Relaxed surfaces of SiTe2 (P-3m1)

Miller indices refer to the conventional cell with roughly a = 3.8 Å, c = 6.8 Å. A slab's termination, or an adsorbate's site, needn't be the most stable one. Unless it was free, the lattice is the bulk crystal's, which may come from another functional.

A (02-21) slab (10 Si and 20 Te atoms), relaxed in r2SCAN+D4:
30
Lattice="3.7884 0 0 -1.8942 13.9557 0 0 0 29.9814" pbc="T T F"
Te 0.734 5.738 6.693
Si 2.622 6.745 8.018
Te 1.095 13.016 8.369
Te -0.469 9.105 8.455
Si 1.1 0.112 9.665
Te 0.405 2.48 10.055
Te 2.097 6.113 10.415
Si 0.048 8.082 10.991
Te 1.971 9.854 11.654
Te -0.22 13.5 12.069
Si -0.13 1.511 12.605
Te 1.747 3.282 13.272
Te 0.084 7.065 13.5
Si 1.931 8.884 14.176
Te 0.088 10.701 14.867
Te 3.575 0.503 15.119
Si 1.72 2.317 15.795
Te -0.118 4.144 16.456
Te 1.973 7.911 16.682
Si 0.046 9.678 17.367
Te 2.037 11.634 17.952
Te 1.706 1.366 18.331
Si -0.221 3.147 18.976
Te 1.723 5.112 19.495
Te -0.45 8.664 19.904
Si -1.174 11.013 20.344
Te 2.983 2.195 21.521
Te 0.727 12.01 21.682
Si 2.305 4.568 21.905
Te 0.415 5.611 23.204
